Relaxed structures from a DFT study of interstitial H in amorphous In-Zn oxide (In:Zn = 1:5)

They can include metastable forms and reference structures, such as a clean host or a free molecule. Learned potentials proposed many of the starting structures, and made any amorphous part.

A periodic cell (HIn12O78Zn60, charge +1), relaxed in HSE06:
151
Lattice="12.2209 0 0 0 12.2209 0 0 0 12.2209" pbc="T T T"
O 3.131 0.403 0.008
Zn 7.628 1.13 0.029
Zn 3.508 5.885 0.291
In 4.898 11.572 0.258
O 5.649 1.758 0.388
Zn 6.527 5.479 0.519
Zn 10.397 6.114 0.479
Zn 3.617 2.186 0.631
O 2.844 3.991 0.595
O 0.146 5.795 0.593
O 0.385 10.146 0.63
O 11.927 0.679 0.732
Zn 10.251 1.934 0.812
Zn 1.466 11.863 0.788
Zn 0.278 3.81 0.983
In 10.735 11.181 1.007
O 9.118 0.279 1.14
O 10.362 7.982 1.115
O 8.404 5.848 1.182
O 2.928 7.664 1.333
In 4.973 8.477 1.304
Zn 1.196 8.582 1.315
O 7.093 9.185 1.314
Zn 8.398 7.797 1.689
O 5.401 4.734 1.911
O 10.768 3.36 1.972
O 4.859 10.585 2.123
O 7.962 2.799 2.164
In 5.916 2.794 2.32
O 3.784 2.408 2.61
Zn 2.935 4.242 2.583
Zn 9.072 4.499 2.575
Zn 0.214 5.852 2.645
O 1.948 11.779 2.705
Zn 8.536 1.018 2.794
O 0.991 4.073 2.938
O 0.638 7.764 3
Zn 6.592 10.198 2.97
O 10.851 10.501 3.014
O 5.628 7.644 3.146
In 10.805 8.189 3.326
O 10.641 6.023 3.425
Zn 2.617 7.577 3.416
Zn 3.454 10.799 3.431
Zn 5.14 5.834 3.479
O 8.731 8.633 3.528
O 7.539 11.772 3.545
Zn 11.393 2.563 3.716
Zn 0.235 11.456 3.654
O 3.143 5.783 3.774
In 2.586 1.342 3.901
Zn 9.097 10.59 3.94
O 9.709 1.579 4.226
O 0.518 1.189 4.258
O 6.215 2.165 4.331
Zn 7.081 7.982 4.407
O 2.948 9.203 4.403
O 8.503 4.594 4.56
O 4.05 0.024 4.734
Zn 6.106 0.224 4.73
Zn 8.07 2.741 4.737
Zn 1.173 4.12 4.949
O 6.372 9.753 5.009
Zn 10.346 5.125 5.14
O 5.28 4.892 5.182
O 2.731 2.964 5.35
Zn 4.768 3.049 5.378
O 11.537 3.607 5.472
O 10.913 8.25 5.503
Zn 4.614 9.148 5.492
O 0.386 10.865 5.531
Zn 7.063 5.133 5.843
Zn 3.48 5.685 5.815
O 9.374 11.045 5.816
O 1.268 5.782 5.991
Zn 0.21 7.291 6.022
Zn 1.894 9.849 6.02
Zn 0.843 0.507 6.089
In 9.749 0.792 6.136
O 7.376 7.044 6.054
O 4.197 7.427 6.406
Zn 9.259 7.474 6.475
Zn 10.98 10.006 6.479
O 6.336 12.161 6.649
O 8.442 2.25 6.666
In 7.523 10.452 6.879
In 4.231 0.037 6.961
O 3.608 10.184 6.969
O 11.506 0.992 7.141
O 4.8 2.155 7.132
O 10.068 5.763 7.068
O 2.287 0.759 7.334
Zn 11.625 2.936 7.328
Zn 5.903 7.337 7.33
O 1.175 8.39 7.357
Zn 9.019 4.066 7.541
Zn 6.69 2.23 7.647
O 7.106 4.277 7.635
O 9.051 9.052 7.566
In 2.873 2.768 7.737
O 3.168 4.887 7.67
Zn 3.018 8.11 7.735
Zn 1.179 5.249 7.878
O 6.227 9.177 8.039
O 11.616 10.452 8.294
O 0.959 3.353 8.398
Zn 0.095 0.027 8.676
O 10.239 3.239 8.786
Zn 4.625 10.026 8.761
O 8.166 11.336 8.783
Zn 7.85 8.419 8.932
Zn 0.227 8.806 9.036
O 5.482 6.517 9.068
Zn 3.823 5.7 9.235
In 10.257 6.425 9.23
O 4.646 11.893 9.223
Zn 6.901 5.232 9.3
O 0.041 5.834 9.335
O 8.262 6.585 9.318
O 7.083 1.805 9.543
O 3.64 8.501 9.496
In 9.932 10.622 9.529
Zn 6.603 12.117 9.579
Zn 9.224 1.717 9.682
O 10.66 0.419 9.939
O 10.674 8.388 9.861
O 3.711 2.571 10.043
Zn 11.584 3.973 10.034
O 1.302 0.122 10.128
Zn 3.113 0.614 10.1
Zn 5.299 7.884 10.508
Zn 5.671 2.689 10.665
O 2.66 5.603 10.71
O 7.189 8.626 10.79
Zn 2.273 3.641 10.887
O 0.954 8.345 10.887
O 10.166 5.166 11.009
Zn 12.177 1.142 11.057
O 6.701 4.361 11.069
Zn 0.887 6.376 11.061
H 7.635 7.823 11.089
Zn 2.679 9.037 11.108
O 0.436 3.064 11.371
Zn 8.598 4.166 11.368
O 9.021 2.327 11.567
O 9.752 10.253 11.626
O 6.756 11.685 11.576
Zn 11.216 8.778 11.719
O 4.325 9.653 11.803
Zn 7.835 10.124 12.003
O 5.217 6.839 12.178

A periodic cell (HIn12O78Zn60, charge +1), relaxed in r2SCAN:
151
Lattice="12.2209 0 0 0 12.2209 0 0 0 12.2209" pbc="T T T"
O 3.129 0.474 0.025
O 5.217 6.84 -0.001
Zn 7.666 1.21 0.152
Zn 3.475 5.933 0.286
In 4.975 11.696 0.285
O 5.63 1.758 0.442
Zn 10.445 6.155 0.461
O 11.931 0.616 0.646
O 2.894 4.041 0.603
Zn 6.511 5.496 0.594
O 0.17 5.795 0.607
O 0.378 10.116 0.582
Zn 3.6 2.229 0.676
Zn 1.493 11.833 0.739
Zn 10.335 1.905 0.818
O 10.359 8.037 1.037
In 10.708 11.104 0.969
Zn 0.274 3.801 1.05
O 9.175 0.277 1.189
O 8.45 5.788 1.165
O 7.108 9.188 1.168
O 2.92 7.645 1.326
Zn 1.21 8.577 1.294
In 4.952 8.558 1.267
Zn 8.393 7.801 1.566
O 5.435 4.726 1.991
O 7.98 2.727 2.124
O 10.776 3.281 2.08
O 4.966 10.668 2.146
In 5.934 2.779 2.398
Zn 2.985 4.291 2.587
Zn 9.086 4.44 2.584
O 3.785 2.438 2.651
Zn 0.243 5.868 2.677
O 1.976 11.763 2.66
Zn 8.622 1.018 2.875
O 1.04 4.111 2.921
Zn 6.711 10.179 2.885
O 0.63 7.786 2.997
O 10.867 10.476 2.994
O 5.681 7.621 3.052
In 10.783 8.185 3.313
O 10.645 6.017 3.432
Zn 2.626 7.574 3.397
O 8.718 8.662 3.429
Zn 3.514 10.813 3.403
Zn 5.149 5.861 3.533
O 7.544 11.781 3.544
Zn 0.255 11.443 3.557
O 3.154 5.802 3.801
In 2.575 1.324 3.898
Zn 11.229 2.449 3.851
Zn 9.129 10.647 3.917
O 0.48 1.176 4.192
Zn 7.107 7.951 4.331
O 3.005 9.196 4.321
O 6.216 2.16 4.409
O 9.638 1.42 4.478
O 8.527 4.503 4.562
Zn 6.067 0.192 4.707
O 4.031 0.016 4.753
Zn 8.085 2.65 4.874
Zn 1.132 4.068 4.919
O 6.385 9.718 4.916
O 5.26 4.876 5.218
Zn 10.349 5.129 5.156
O 2.676 2.913 5.392
Zn 4.72 3.033 5.408
O 0.425 10.861 5.434
O 11.508 3.577 5.5
O 10.897 8.234 5.534
Zn 4.647 9.132 5.49
Zn 7.079 5.11 5.786
Zn 3.409 5.693 5.836
O 9.389 10.892 5.816
Zn 1.925 9.826 5.905
Zn 0.715 0.542 6.008
O 1.22 5.73 5.967
O 7.42 7.032 5.991
Zn 0.231 7.284 6.023
O 4.155 7.414 6.392
Zn 11.117 10.031 6.36
In 9.504 0.598 6.548
Zn 9.261 7.505 6.518
O 6.324 12.106 6.617
O 8.37 2.265 6.813
In 7.465 10.354 6.767
O 3.563 10.15 6.897
In 4.216 12.141 7.032
O 10.031 5.765 7.084
O 11.449 0.897 7.232
O 4.73 2.079 7.152
Zn 5.884 7.225 7.237
Zn 11.567 2.852 7.331
O 1.255 8.374 7.305
O 2.153 0.651 7.354
Zn 8.988 4.092 7.56
O 7.068 4.341 7.632
Zn 6.576 2.344 7.684
O 3.114 4.829 7.652
O 8.951 9.004 7.743
In 2.803 2.702 7.752
Zn 3.165 8.351 7.788
O 6.146 9.111 7.813
Zn 1.133 5.211 7.858
O 11.69 10.437 8.229
O 0.891 3.303 8.425
O 8.399 11.658 8.48
Zn 0.472 12.098 8.507
O 10.228 3.26 8.8
O 5.475 6.445 9.007
Zn 7.625 8.302 9.014
Zn 0.305 8.731 8.96
Zn 3.75 5.753 9.159
In 10.222 6.391 9.246
In 9.859 10.336 9.25
O 4.747 11.879 9.247
O 0.036 5.822 9.329
Zn 5.099 9.971 9.261
Zn 6.889 5.171 9.368
O 8.219 6.562 9.449
Zn 6.759 12.196 9.508
O 7.064 1.909 9.555
O 3.749 8.534 9.58
Zn 9.116 1.897 9.714
O 10.74 8.357 9.799
Zn 11.608 3.963 10.048
O 1.373 0.078 10.142
O 10.587 0.533 10.091
O 3.718 2.555 10.057
Zn 3.212 0.585 10.169
O 6.668 9.185 10.43
Zn 5.388 7.693 10.524
Zn 5.652 2.704 10.738
O 2.662 5.616 10.692
H 10.195 0.048 10.836
O 0.976 8.334 10.825
Zn 2.319 3.658 10.911
Zn 0.098 1.191 11.015
O 10.2 5.148 11.034
O 6.684 4.363 11.148
Zn 0.885 6.368 11.055
Zn 2.664 9.101 11.088
O 0.475 3.087 11.416
O 9.722 10.339 11.427
Zn 8.592 4.255 11.541
O 6.841 11.829 11.526
O 9.047 2.393 11.634
Zn 11.266 8.805 11.64
Zn 7.753 10.087 11.78
O 4.146 9.843 11.939

A periodic cell (HIn12O78Zn60, charge +1), relaxed in HSE06:
151
Lattice="12.2209 0 0 0 12.2209 0 0 0 12.2209" pbc="T T T"
O 3.123 0.466 0.038
O 5.198 6.834 0.007
Zn 7.645 1.246 0.169
Zn 3.45 5.93 0.294
In 4.938 11.681 0.316
O 5.6 1.8 0.428
Zn 10.438 6.143 0.47
O 11.93 0.617 0.649
O 2.819 4.036 0.616
Zn 6.492 5.474 0.562
O 0.17 5.813 0.604
O 0.361 10.111 0.602
Zn 3.594 2.24 0.664
Zn 10.327 1.913 0.787
Zn 1.481 11.829 0.759
Zn 0.305 3.829 1.014
In 10.712 11.116 0.986
O 8.433 5.775 1.149
O 10.358 8.018 1.061
O 9.187 0.283 1.155
O 7.103 9.17 1.191
O 2.915 7.654 1.329
In 4.956 8.545 1.273
Zn 1.185 8.558 1.303
Zn 8.399 7.793 1.585
O 10.772 3.324 2.006
O 5.421 4.723 1.975
O 7.939 2.701 2.089
O 4.958 10.665 2.16
In 5.907 2.787 2.387
O 3.772 2.435 2.645
Zn 2.943 4.27 2.607
Zn 9.058 4.422 2.556
Zn 0.225 5.864 2.681
O 1.973 11.76 2.675
Zn 8.596 0.992 2.826
Zn 6.695 10.179 2.899
O 0.998 4.093 2.951
O 0.625 7.782 3.01
O 10.859 10.482 3.004
O 5.656 7.643 3.08
In 10.786 8.18 3.325
O 10.644 6.031 3.441
Zn 2.627 7.582 3.396
Zn 3.508 10.81 3.416
Zn 5.129 5.863 3.511
O 8.722 8.645 3.453
Zn 0.253 11.445 3.585
O 7.566 11.768 3.559
Zn 11.332 2.527 3.76
O 3.138 5.798 3.795
In 2.596 1.317 3.896
Zn 9.117 10.593 3.951
O 0.511 1.186 4.196
O 9.696 1.506 4.329
O 3.003 9.198 4.34
O 6.213 2.154 4.383
Zn 7.089 7.978 4.364
O 8.514 4.51 4.53
Zn 6.074 0.184 4.719
O 4.034 0.017 4.762
Zn 8.075 2.666 4.822
Zn 1.149 4.078 4.958
O 6.404 9.755 4.953
Zn 10.339 5.114 5.142
O 5.254 4.878 5.201
O 2.684 2.9 5.392
Zn 4.733 3.034 5.421
O 11.511 3.571 5.498
O 10.902 8.245 5.532
Zn 4.656 9.161 5.51
O 0.422 10.881 5.466
Zn 7.069 5.104 5.79
Zn 3.428 5.71 5.839
O 9.4 10.954 5.844
Zn 1.926 9.833 5.91
Zn 0.796 0.559 6.011
O 1.224 5.745 5.982
O 7.409 7.016 5.995
Zn 0.235 7.301 6.043
In 9.702 0.7 6.274
O 4.156 7.435 6.398
Zn 11.109 10.025 6.394
Zn 9.25 7.495 6.52
O 6.328 12.16 6.64
O 8.442 2.209 6.74
O 3.564 10.176 6.906
In 7.492 10.432 6.85
O 10.038 5.756 7.069
In 4.228 12.15 7.055
O 11.511 0.921 7.208
O 4.739 2.079 7.157
Zn 5.883 7.257 7.242
O 1.247 8.398 7.326
O 2.191 0.659 7.382
Zn 11.605 2.876 7.35
Zn 9.008 4.061 7.531
Zn 6.641 2.198 7.631
O 7.093 4.252 7.593
O 3.131 4.834 7.655
O 8.982 9.012 7.717
In 2.834 2.712 7.755
Zn 3.164 8.379 7.786
O 6.162 9.133 7.812
Zn 1.154 5.212 7.868
O 11.67 10.445 8.262
O 0.935 3.31 8.421
Zn 0.482 12.088 8.506
O 8.266 11.495 8.657
O 10.232 3.245 8.792
O 5.486 6.434 8.997
Zn 7.646 8.33 9.001
Zn 0.296 8.75 8.987
Zn 3.766 5.746 9.17
In 10.221 6.404 9.23
Zn 6.905 5.155 9.293
O 0.023 5.824 9.319
Zn 5.106 9.947 9.275
In 9.851 10.329 9.282
O 4.726 11.854 9.274
O 8.224 6.559 9.35
O 7.06 1.873 9.541
O 3.76 8.507 9.582
Zn 6.716 12.165 9.626
Zn 9.107 1.871 9.696
O 10.729 8.354 9.813
O 1.361 0.075 10.147
O 10.56 0.508 10.097
O 3.705 2.555 10.061
Zn 11.573 3.982 10.054
Zn 3.198 0.583 10.178
O 6.679 9.157 10.444
Zn 5.416 7.664 10.526
Zn 5.657 2.709 10.709
O 2.658 5.613 10.692
H 10.168 0.04 10.846
O 0.973 8.339 10.845
Zn 2.294 3.661 10.889
Zn 0.08 1.177 11.012
O 10.182 5.18 11.015
Zn 0.88 6.377 11.037
O 6.687 4.375 11.098
Zn 2.685 9.07 11.088
O 0.451 3.082 11.386
Zn 8.587 4.26 11.519
O 9.728 10.324 11.466
O 9.031 2.4 11.609
O 6.805 11.825 11.627
Zn 11.242 8.816 11.659
Zn 7.742 10.083 11.801
O 4.146 9.828 11.966

A periodic cell (HIn12O78Zn60, charge +1), relaxed in r2SCAN:
151
Lattice="12.2209 0 0 0 12.2209 0 0 0 12.2209" pbc="T T T"
O 3.119 0.466 0.006
Zn 7.674 1.2 0.148
Zn 3.489 5.946 0.29
In 4.973 11.698 0.258
O 5.63 1.744 0.433
Zn 10.453 6.158 0.466
O 2.95 4.048 0.602
Zn 6.525 5.485 0.586
O 0.181 5.815 0.62
O 0.388 10.124 0.587
O 11.947 0.63 0.692
Zn 3.602 2.213 0.676
Zn 10.329 1.9 0.824
Zn 1.508 11.825 0.771
O 10.367 8.047 1.035
In 10.722 11.109 0.974
Zn 0.258 3.817 1.067
O 9.179 0.262 1.189
O 8.465 5.788 1.162
O 7.121 9.19 1.16
O 2.93 7.661 1.315
Zn 1.213 8.579 1.298
In 4.963 8.565 1.254
Zn 8.401 7.799 1.565
O 5.474 4.722 2
O 7.984 2.707 2.109
O 10.78 3.268 2.097
O 4.965 10.67 2.124
In 5.939 2.767 2.392
O 3.792 2.427 2.649
Zn 2.997 4.283 2.584
Zn 9.086 4.422 2.57
Zn 0.269 5.88 2.689
O 1.976 11.778 2.685
Zn 8.63 1.008 2.873
O 1.051 4.112 2.916
Zn 6.71 10.187 2.872
O 5.673 7.632 3.044
O 0.645 7.797 3.005
O 10.879 10.484 3.004
In 10.795 8.192 3.308
O 10.662 6.025 3.425
Zn 2.649 7.586 3.391
O 8.725 8.659 3.425
Zn 3.527 10.827 3.4
Zn 5.157 5.865 3.525
O 7.549 11.777 3.545
Zn 0.254 11.469 3.598
O 3.161 5.807 3.782
In 2.587 1.335 3.931
Zn 11.249 2.422 3.867
Zn 9.133 10.641 3.916
O 0.505 1.172 4.274
Zn 7.106 7.954 4.314
O 3.007 9.211 4.315
O 6.234 2.165 4.407
O 9.65 1.398 4.478
O 8.543 4.491 4.546
O 4.057 0.02 4.749
Zn 6.081 0.197 4.711
Zn 8.106 2.639 4.872
Zn 1.137 4.062 4.916
O 6.384 9.718 4.906
Zn 10.362 5.127 5.136
O 5.264 4.896 5.219
O 2.707 2.952 5.385
Zn 4.747 3.046 5.414
O 11.513 3.579 5.494
O 10.901 8.228 5.528
Zn 4.646 9.138 5.485
O 0.425 10.859 5.466
Zn 7.092 5.096 5.764
Zn 3.4 5.687 5.822
O 9.379 10.867 5.822
Zn 1.935 9.831 5.908
O 1.226 5.732 5.957
O 7.417 7.019 5.966
Zn 0.241 7.289 6.019
Zn 0.78 0.502 6.106
O 4.136 7.416 6.374
Zn 11.115 10.02 6.363
In 9.497 0.572 6.546
Zn 9.265 7.474 6.479
O 6.345 12.103 6.622
O 8.393 2.256 6.811
In 7.45 10.329 6.761
O 3.574 10.155 6.895
In 4.235 12.153 7.034
O 10.04 5.752 7.072
O 11.438 0.902 7.227
O 4.767 2.101 7.151
Zn 5.865 7.196 7.199
Zn 11.575 2.86 7.32
O 1.247 8.384 7.311
O 2.241 0.7 7.361
Zn 8.999 4.083 7.548
O 7.081 4.335 7.614
Zn 6.603 2.337 7.684
O 3.12 4.849 7.661
O 8.905 8.939 7.716
In 2.833 2.722 7.762
Zn 3.164 8.36 7.779
O 6.124 9.085 7.798
Zn 1.141 5.215 7.851
O 11.608 10.406 8.252
O 0.894 3.309 8.421
O 8.41 11.623 8.492
Zn 0.165 12.15 8.677
O 10.241 3.275 8.801
O 5.491 6.443 8.994
Zn 7.575 8.217 8.981
Zn 0.29 8.725 8.963
Zn 3.742 5.806 9.159
In 10.224 6.344 9.242
In 9.772 10.195 9.238
O 0.051 5.828 9.325
Zn 5.1 9.959 9.257
O 4.758 11.869 9.253
Zn 6.877 5.139 9.357
O 8.224 6.514 9.469
Zn 6.773 12.185 9.507
O 7.089 1.898 9.553
O 3.751 8.506 9.576
Zn 9.144 1.902 9.724
O 10.725 8.306 9.812
O 3.724 2.544 10.049
Zn 11.651 3.953 10.034
O 1.346 0.083 10.128
Zn 3.186 0.569 10.122
O 10.696 0.617 10.066
O 6.698 9.177 10.408
Zn 5.401 7.692 10.524
Zn 5.66 2.683 10.732
O 2.668 5.638 10.699
H 10.34 12.196 10.705
O 0.97 8.342 10.825
Zn 2.365 3.678 10.921
O 10.229 5.128 11.046
Zn 0.185 1.237 11.102
O 6.691 4.345 11.145
Zn 0.883 6.37 11.059
Zn 2.667 9.091 11.083
O 0.516 3.128 11.439
O 9.751 10.36 11.406
Zn 8.604 4.253 11.523
O 6.851 11.822 11.522
O 9.053 2.386 11.637
Zn 11.275 8.81 11.64
Zn 7.768 10.087 11.773
O 4.167 9.836 11.905
O 5.236 6.839 12.219

A periodic cell (HIn12O78Zn60, charge +1), relaxed in HSE06:
151
Lattice="12.2209 0 0 0 12.2209 0 0 0 12.2209" pbc="T T T"
O 3.104 0.458 0.009
O 5.223 6.835 0.008
Zn 7.656 1.227 0.162
Zn 3.471 5.945 0.3
In 4.934 11.688 0.279
O 5.599 1.773 0.421
Zn 10.445 6.149 0.468
O 2.898 4.046 0.612
Zn 6.51 5.464 0.556
O 0.18 5.833 0.616
O 0.374 10.12 0.609
O 11.948 0.631 0.698
Zn 3.591 2.217 0.667
Zn 10.319 1.903 0.796
Zn 1.499 11.82 0.802
Zn 0.275 3.847 1.035
In 10.728 11.118 0.992
O 8.452 5.775 1.147
O 10.366 8.03 1.058
O 9.192 0.265 1.157
O 7.117 9.175 1.185
O 2.928 7.672 1.318
Zn 1.194 8.566 1.311
In 4.967 8.556 1.259
Zn 8.407 7.792 1.584
O 10.774 3.303 2.029
O 5.468 4.717 1.987
O 7.945 2.681 2.076
O 4.954 10.67 2.132
In 5.91 2.77 2.378
Zn 9.057 4.403 2.541
O 3.776 2.418 2.643
Zn 2.958 4.259 2.602
Zn 0.255 5.879 2.691
O 1.97 11.779 2.708
Zn 8.601 0.98 2.825
O 1.011 4.095 2.938
Zn 6.688 10.189 2.886
O 0.644 7.796 3.02
O 10.872 10.491 3.017
O 5.652 7.653 3.068
In 10.799 8.186 3.319
O 10.668 6.041 3.436
Zn 2.655 7.595 3.392
O 8.731 8.638 3.449
Zn 3.522 10.829 3.41
Zn 5.14 5.867 3.501
Zn 0.251 11.475 3.634
O 7.57 11.761 3.56
Zn 11.348 2.492 3.783
O 3.147 5.803 3.772
In 2.604 1.333 3.944
Zn 9.119 10.582 3.949
O 0.534 1.181 4.297
O 9.705 1.478 4.332
Zn 7.088 7.977 4.344
O 3.009 9.216 4.332
O 6.234 2.16 4.377
O 8.533 4.5 4.514
Zn 6.088 0.193 4.72
O 4.061 0.022 4.755
Zn 8.097 2.658 4.815
Zn 1.155 4.078 4.948
O 6.404 9.749 4.943
Zn 10.356 5.112 5.122
O 5.265 4.903 5.201
O 2.724 2.958 5.376
Zn 4.766 3.054 5.423
O 11.521 3.575 5.49
O 10.904 8.237 5.529
Zn 4.654 9.171 5.507
O 0.42 10.875 5.504
Zn 7.087 5.092 5.769
Zn 3.42 5.703 5.822
O 9.389 10.923 5.849
Zn 1.938 9.839 5.912
O 1.23 5.75 5.97
O 7.404 7.005 5.971
Zn 0.246 7.308 6.036
Zn 0.852 0.504 6.137
In 9.683 0.668 6.276
O 4.13 7.438 6.38
Zn 11.105 10.011 6.396
Zn 9.255 7.46 6.479
O 6.348 12.149 6.638
O 8.459 2.206 6.734
In 7.473 10.4 6.84
O 3.574 10.184 6.904
O 10.046 5.742 7.059
In 4.254 12.167 7.051
O 11.488 0.922 7.213
O 4.79 2.113 7.152
Zn 5.857 7.226 7.197
Zn 11.617 2.881 7.331
O 1.237 8.409 7.331
O 2.305 0.734 7.37
Zn 9.022 4.053 7.519
Zn 6.667 2.211 7.635
O 7.111 4.256 7.579
O 3.139 4.862 7.666
O 8.92 8.935 7.695
In 2.874 2.742 7.766
Zn 3.159 8.393 7.777
O 6.134 9.104 7.797
Zn 1.163 5.219 7.858
O 11.561 10.397 8.289
O 0.936 3.321 8.414
O 8.28 11.464 8.651
Zn 0.07 12.142 8.723
O 10.249 3.258 8.79
O 5.507 6.439 8.985
Zn 7.58 8.222 8.966
Zn 0.277 8.739 8.988
Zn 3.757 5.814 9.167
In 10.223 6.346 9.228
Zn 6.888 5.121 9.289
O 0.042 5.83 9.315
Zn 5.104 9.936 9.269
In 9.74 10.151 9.274
O 4.738 11.845 9.277
O 8.23 6.5 9.393
O 7.089 1.863 9.541
O 3.759 8.478 9.577
Zn 6.732 12.156 9.611
Zn 9.137 1.883 9.708
O 10.712 8.288 9.834
O 3.713 2.545 10.047
Zn 11.632 3.966 10.03
O 1.322 0.09 10.111
Zn 3.161 0.566 10.11
O 10.682 0.603 10.071
O 6.71 9.146 10.422
Zn 5.424 7.667 10.53
Zn 5.662 2.685 10.705
O 2.668 5.643 10.699
H 10.334 12.174 10.699
O 0.965 8.352 10.842
Zn 2.354 3.688 10.905
O 10.22 5.147 11.029
Zn 0.881 6.382 11.042
Zn 0.193 1.234 11.117
O 6.693 4.352 11.1
Zn 2.685 9.065 11.08
O 0.504 3.13 11.415
O 9.758 10.344 11.443
Zn 8.601 4.255 11.498
O 9.038 2.39 11.614
O 6.816 11.815 11.612
Zn 11.256 8.818 11.661
Zn 7.753 10.083 11.795
O 4.168 9.822 11.926

A periodic cell (HIn12O78Zn60, charge +1), relaxed in r2SCAN:
151
Lattice="12.2209 0 0 0 12.2209 0 0 0 12.2209" pbc="T T T"
O 3.093 0.447 0.003
Zn 3.5 5.867 0.315
O 5.609 1.792 0.357
In 4.868 11.655 0.391
Zn 6.499 5.525 0.467
Zn 10.455 6.12 0.473
Zn 3.585 2.235 0.599
O 2.705 3.988 0.617
O 0.197 5.813 0.604
O 0.389 10.125 0.642
O 11.952 0.667 0.721
Zn 10.326 1.968 0.831
Zn 1.474 11.85 0.781
Zn 0.409 3.823 0.962
In 10.727 11.176 0.987
O 9.168 0.329 1.12
O 8.408 5.809 1.137
O 10.369 7.978 1.113
In 4.927 8.49 1.319
Zn 1.216 8.566 1.326
O 7.069 9.105 1.297
O 2.916 7.601 1.374
Zn 8.404 7.753 1.644
O 5.327 4.779 1.844
O 10.838 3.421 1.947
O 7.991 2.873 2.165
O 4.884 10.583 2.2
In 5.932 2.837 2.264
O 3.8 2.436 2.588
Zn 2.949 4.256 2.607
Zn 9.13 4.534 2.582
Zn 0.211 5.836 2.667
O 1.974 11.793 2.7
Zn 8.54 1.073 2.752
Zn 6.657 10.184 2.941
O 1.003 4.074 3
O 0.632 7.753 3.02
O 10.874 10.516 3.02
O 5.612 7.635 3.166
In 10.802 8.205 3.337
O 10.63 6.027 3.431
Zn 5.159 5.822 3.48
Zn 2.605 7.541 3.452
O 8.728 8.662 3.489
Zn 3.452 10.801 3.48
O 7.571 11.798 3.501
Zn 0.251 11.502 3.627
Zn 11.457 2.633 3.696
O 3.158 5.762 3.823
In 2.609 1.376 3.899
Zn 9.121 10.632 3.915
O 9.755 1.631 4.164
O 0.535 1.217 4.276
O 6.234 2.195 4.289
Zn 7.104 7.958 4.374
O 2.95 9.177 4.391
O 8.528 4.625 4.573
O 4.083 0.057 4.72
Zn 6.114 0.252 4.657
Zn 8.08 2.769 4.713
O 6.386 9.752 4.947
Zn 1.212 4.147 5.001
O 5.342 4.904 5.186
Zn 10.353 5.162 5.175
O 2.783 2.998 5.379
Zn 4.825 3.055 5.386
O 11.556 3.64 5.494
Zn 4.635 9.127 5.47
O 0.431 10.899 5.503
O 10.872 8.291 5.552
Zn 3.524 5.646 5.829
O 9.398 11.057 5.813
Zn 7.118 5.158 5.875
O 1.273 5.808 6.042
Zn 1.895 9.812 6.001
Zn 0.932 0.525 6.104
In 9.828 0.837 6.066
O 7.429 7.09 6.06
Zn 0.127 7.252 6.062
O 4.2 7.413 6.394
Zn 11.063 10.076 6.42
O 8.492 2.275 6.641
Zn 9.254 7.583 6.608
O 6.402 12.211 6.577
In 7.486 10.443 6.766
O 3.599 10.222 6.87
In 4.296 0.049 6.958
O 11.566 1.015 7.131
O 4.876 2.173 7.144
O 10.088 5.835 7.086
Zn 11.7 2.962 7.338
Zn 5.922 7.319 7.304
O 1.159 8.39 7.339
O 2.349 0.776 7.366
Zn 9.056 4.079 7.541
Zn 6.762 2.183 7.671
O 7.146 4.29 7.658
O 3.223 4.939 7.709
Zn 2.952 7.924 7.727
In 2.954 2.788 7.785
O 8.976 9.18 7.751
Zn 1.226 5.269 7.927
O 6.152 9.212 7.859
O 11.63 10.459 8.255
O 1.024 3.368 8.437
Zn 4.471 9.902 8.612
Zn 0.085 0.032 8.668
O 10.311 3.29 8.772
O 8.037 11.458 8.835
H 7.894 0.216 8.934
Zn 7.692 8.422 9.045
Zn 0.258 8.821 9.027
O 5.542 6.58 9.08
O 4.606 11.758 9.226
Zn 6.928 5.241 9.328
Zn 3.875 5.789 9.287
In 10.258 6.444 9.256
O 8.253 6.641 9.326
O 0.065 5.854 9.36
O 7.251 1.714 9.52
O 3.567 8.424 9.49
In 9.91 10.538 9.472
Zn 9.308 1.845 9.729
O 10.617 0.392 9.904
O 10.71 8.411 9.856
Zn 6.357 11.209 9.91
O 3.747 2.51 10.014
O 1.286 0.071 10.126
Zn 3.111 0.55 10.095
Zn 11.611 4.008 10.069
Zn 5.35 7.988 10.526
O 6.807 9.294 10.495
Zn 5.774 2.575 10.6
O 2.683 5.557 10.717
Zn 2.287 3.595 10.821
O 0.955 8.349 10.873
Zn 12.164 1.117 11.041
O 10.182 5.177 11.02
O 6.695 4.332 11.06
Zn 0.935 6.386 11.073
Zn 2.646 9.1 11.105
O 0.452 3.03 11.35
Zn 8.587 4.242 11.49
O 9.074 2.402 11.61
O 9.726 10.232 11.598
Zn 11.241 8.772 11.723
O 6.773 11.697 11.779
O 4.201 9.748 11.892
Zn 7.834 10.008 12.011
Zn 7.702 1.126 12.146
O 5.195 6.88 12.138
